Relaxed crystal structures

HfZrS3 (C2/m), relaxed in r2SCAN:
{"group": "C2/m", "cell": {"a": 6.268, "b": 10.824, "c": 6.319, "beta": 109.63}, "sites": [["Hf", "4g", 0, 0.326, 0], ["Zr", "2a", 0, 0, 0], ["Zr", "2d", 0, 0.5, 0.5], ["S", "4i", 0.2513, 0, 0.7542], ["S", "8j", 0.2463, 0.3288, 0.7422]]}

HfVS3 (C2/m), relaxed in r2SCAN:
{"group": "C2/m", "cell": {"a": 6.229, "b": 10.706, "c": 6.199, "beta": 109.41}, "sites": [["Hf", "4g", 0, 0.3313, 0], ["V", "2a", 0, 0, 0], ["V", "2d", 0, 0.5, 0.5], ["S", "4i", 0.2547, 0, 0.7511], ["S", "8j", 0.2514, 0.3363, 0.7507]]}

ScUS3 (Cmcm), relaxed in r2SCAN:
{"group": "Cmcm", "cell": {"a": 3.76, "b": 12.222, "c": 9.224}, "sites": [["U", "4c", 0, 0.7474, 0.25], ["Sc", "4a", 0, 0, 0], ["S", "4c", 0, 0.0808, 0.25], ["S", "8f", 0, 0.3596, 0.0605]]}

TaMoS3 (P21/m), relaxed in r2SCAN:
{"group": "P2_1/m", "cell": {"a": 6.2, "b": 3.252, "c": 8.761, "beta": 102.17}, "sites": [["Mo", "2e", 0.3157, 0.25, 0.0093], ["Ta", "2e", 0.1088, 0.25, 0.6359], ["S", "2e", 0.5128, 0.25, 0.8077], ["S", "2e", 0.9716, 0.25, 0.1553], ["S", "2e", 0.7262, 0.25, 0.51]]}

TaMoS3 (P6322), relaxed in r2SCAN:
{"group": "P6_322", "cell": {"a": 5.7, "c": 12.32}, "sites": [["Mo", "2a", 0, 0, 0], ["Mo", "2c", "1/3", "2/3", 0.25], ["Ta", "4f", "1/3", "2/3", -0.0031], ["S", "12i", 0.3316, -0.0023, 0.3731]]}

NbMoS3 (P6322), relaxed in r2SCAN:
{"group": "P6_322", "cell": {"a": 5.716, "c": 12.292}, "sites": [["Mo", "2a", 0, 0, 0], ["Mo", "2c", "1/3", "2/3", 0.25], ["Nb", "4f", "1/3", "2/3", -0.0033], ["S", "12i", 0.3299, -0.0029, 0.3726]]}

ZrNbS3 (P21/m), relaxed in r2SCAN:
{"group": "P2_1/m", "cell": {"a": 6.146, "b": 3.499, "c": 9.354, "beta": 100.72}, "sites": [["Nb", "2e", 0.3163, 0.25, 0.0096], ["Zr", "2e", 0.1315, 0.25, 0.657], ["S", "2e", 0.5328, 0.25, 0.8142], ["S", "2e", 0.956, 0.25, 0.1474], ["S", "2e", 0.7469, 0.25, 0.5066]]}

TaNbS3 (P6322), relaxed in r2SCAN:
{"group": "P6_322", "cell": {"a": 5.787, "c": 12.752}, "sites": [["Nb", "2a", 0, 0, 0], ["Nb", "2c", "1/3", "2/3", 0.25], ["Ta", "4f", "1/3", "2/3", -0.0015], ["S", "12i", 0.3338, -0.0003, 0.3772]]}

TaNbS3 (Cmc21), relaxed in r2SCAN:
{"group": "Cmc2_1", "cell": {"a": 3.299, "b": 17.385, "c": 12.85}, "sites": [["Nb", "4a", 0, -0.0067, 0.25], ["Ta", "4a", 0, 0.3316, 0.2516], ["Ta", "4a", 0, 0.6619, 0.249], ["Nb", "4a", 0, 0.3323, -0.0001], ["S", "4a", 0, 0.1065, 0.1299], ["S", "4a", 0, 0.4408, 0.125], ["S", "4a", 0, 0.7714, 0.1265], ["S", "4a", 0, 0.1045, 0.3749], ["S", "4a", 0, 0.4389, 0.373], ["S", "4a", 0, 0.7749, 0.3716]]}

TaNbS3 (Cm), relaxed in r2SCAN:
{"group": "Cm", "cell": {"a": 5.799, "b": 10.033, "c": 6.629, "beta": 106.7}, "sites": [["Nb", "2a", 0, 0, 0], ["Ta", "4b", 0.0005, 0.3331, -0.0027], ["Nb", "2a", 0.8402, 0, 0.508], ["S", "2a", 0.4192, 0, 0.246], ["S", "4b", 0.4139, 0.3305, 0.2466], ["S", "2a", 0.2575, 0, 0.7541], ["S", "4b", 0.2513, 0.3314, 0.7534]]}

HfNbS3 (C2/m), relaxed in r2SCAN:
{"group": "C2/m", "cell": {"a": 6.168, "b": 10.849, "c": 6.136, "beta": 109.9}, "sites": [["Hf", "4g", 0, 0.3325, 0], ["Nb", "2a", 0, 0, 0], ["Nb", "2d", 0, 0.5, 0.5], ["S", "4i", 0.245, 0, 0.7462], ["S", "8j", 0.2497, 0.3298, 0.7415]]}
